Relaxed surfaces of Y2Hf2O7 (Fd-3m)

Miller indices refer to the conventional cell with roughly a = 10.4 Å. A slab's termination, or an adsorbate's site, needn't be the most stable one. Unless it was free, the lattice is the bulk crystal's, which may come from another functional.

A (110) slab (12 Hf, 42 O and 12 Y atoms), relaxed in r2SCAN:
66
Lattice="7.3945 0 0 0 10.4574 0 0 0 26.9345" pbc="T T F"
O 3.794 4.089 7.805
O 7.298 4.089 7.805
Y 1.849 2.944 7.973
Hf 5.546 2.953 8.035
O 4.003 1.479 8.261
O 7.089 1.479 8.261
O 1.849 10.111 9.284
O 5.546 9.626 9.584
Hf 3.753 0.078 9.705
Hf 7.339 0.078 9.705
O 1.849 6.669 9.691
O 5.546 3.542 9.838
O 1.849 3.752 9.893
Y 0.012 5.254 9.885
Y 3.686 5.254 9.885
O 5.546 6.377 9.953
O 3.825 1.393 11.19
O 7.267 1.393 11.19
Hf 1.849 7.879 11.33
O 0.16 9.153 11.341
O 3.538 9.153 11.341
Y 5.546 7.898 11.499
Hf 5.546 2.591 11.676
Y 1.849 2.744 11.811
O 0.349 6.569 11.89
O 3.348 6.569 11.89
O 4.019 3.924 11.966
O 7.073 3.924 11.966
O 1.849 1.243 13.467
O 5.546 1.602 13.467
O 1.849 4.31 13.467
Hf 3.708 5.36 13.467
Hf 7.384 5.36 13.467
O 5.546 6.192 13.467
O 1.849 8.725 13.467
O 5.546 9.103 13.467
Y 0.095 10.192 13.467
Y 3.602 10.192 13.467
O 4.019 3.924 14.969
O 7.073 3.924 14.969
O 0.349 6.569 15.045
O 3.348 6.569 15.045
Y 1.849 2.744 15.124
Hf 5.546 2.591 15.258
Y 5.546 7.898 15.436
Hf 1.849 7.879 15.604
O 0.16 9.153 15.593
O 3.538 9.153 15.593
O 3.825 1.393 15.744
O 7.267 1.393 15.744
O 1.849 3.752 17.042
Y 0.012 5.254 17.049
Y 3.686 5.254 17.049
O 5.546 6.377 16.982
O 5.546 3.542 17.097
Hf 3.753 0.078 17.229
Hf 7.339 0.078 17.229
O 1.849 6.669 17.243
O 5.546 9.626 17.35
O 1.849 10.111 17.651
O 4.003 1.479 18.674
O 7.089 1.479 18.674
Hf 5.546 2.953 18.9
Y 1.849 2.944 18.961
O 3.794 4.089 19.13
O 7.298 4.089 19.13

A (331) slab (20 Hf, 70 O and 20 Y atoms), relaxed in r2SCAN with the first 44 atoms held:
110
Lattice="7.3945 0 0 3.6973 16.116 0 0 0 27.2075" pbc="T T F"
O 1.849 1.747 11.337
Hf 3.697 0.848 11.549
Hf 7.395 0.848 11.549
Y 5.546 8.906 11.549
Hf 9.243 8.906 11.549
O 9.243 16.065 11.76
O 3.426 7.696 12.113
O 7.666 7.696 12.113
O 9.243 13.147 12.448
O 5.546 13.521 12.36
Y 1.849 3.817 12.748
Hf 5.546 3.817 12.748
O 3.969 5.152 12.712
O 7.123 5.152 12.712
Y 3.697 11.875 12.748
Y 7.395 11.875 12.748
O 3.969 2.482 12.784
O 7.123 2.482 12.784
O 5.546 10.603 13.048
O 9.243 10.229 13.136
O 3.969 16.054 13.384
O 7.123 16.054 13.384
O 5.546 7.685 13.736
Hf 3.697 6.786 13.948
Hf 7.395 6.786 13.948
Hf 5.546 14.844 13.948
Y 9.243 14.844 13.948
O 1.849 5.887 14.159
O 3.969 13.634 14.512
O 7.123 13.634 14.512
O 1.849 2.969 14.847
O 5.546 3.342 14.759
Y 3.697 1.696 15.147
Y 7.395 1.696 15.147
Y 5.546 9.754 15.147
Hf 9.243 9.754 15.147
O 3.426 11.089 15.111
O 7.666 11.089 15.111
O 3.426 8.42 15.183
O 7.666 8.42 15.183
O 5.546 0.424 15.447
O 1.849 0.051 15.535
O 3.969 5.875 15.783
O 7.123 5.875 15.783
O 1.849 1.207 7.852
O 3.581 6.84 7.937
O 7.51 6.84 7.937
Y 5.546 7.885 7.934
O 3.399 9.439 7.95
O 7.693 9.439 7.95
Hf 1.849 7.932 8.03
O 5.546 14.484 8.328
O 9.243 15.156 8.385
Y 3.881 15.97 8.368
Y 7.211 15.97 8.368
O 3.814 4.093 8.69
O 7.278 4.093 8.69
O 5.546 11.451 8.731
O 9.243 11.936 8.718
Hf 3.614 11.068 9.092
Hf 7.478 11.068 9.092
Y 1.849 2.953 9.164
Hf 5.546 3.192 9.18
O 4.152 1.641 9.656
O 6.94 1.641 9.656
O 1.849 7.549 9.923
O 5.546 7.336 9.971
Y 3.676 5.869 10.18
Y 7.416 5.869 10.18
Hf 5.546 13.734 10.261
Y 9.243 14.014 10.378
O 4.097 15.269 10.43
O 6.995 15.269 10.43
O 3.775 12.661 10.471
O 7.316 12.661 10.471
O 5.546 4.405 10.69
O 1.849 4.712 10.67
O 3.543 10.028 10.806
O 7.549 10.028 10.806
O 9.243 13.651 16.16
Y 1.849 4.732 16.455
Hf 5.546 4.776 16.521
Hf 3.697 12.686 16.472
Hf 7.395 12.686 16.472
O 5.546 11.787 16.652
O 3.903 3.467 16.967
O 7.189 3.467 16.967
O 5.546 8.921 17.109
O 9.243 9.211 17.12
O 3.736 0.875 17.348
O 7.356 0.875 17.348
Y 9.243 15.512 17.331
Y 3.711 7.595 17.501
Y 7.381 7.595 17.501
O 4.059 14.424 17.541
O 7.032 14.424 17.541
Hf 5.546 15.79 17.542
O 1.849 6.482 17.678
O 5.546 6.173 17.953
O 3.246 11.656 18.123
O 7.846 11.656 18.123
Hf 3.562 2.395 18.598
Hf 7.53 2.395 18.598
O 1.849 3.55 18.633
Y 5.546 10.418 18.581
Hf 9.243 10.233 18.736
O 1.849 1.059 19.095
O 5.546 2.367 19.228
O 3.635 9.24 19.172
O 7.457 9.24 19.172
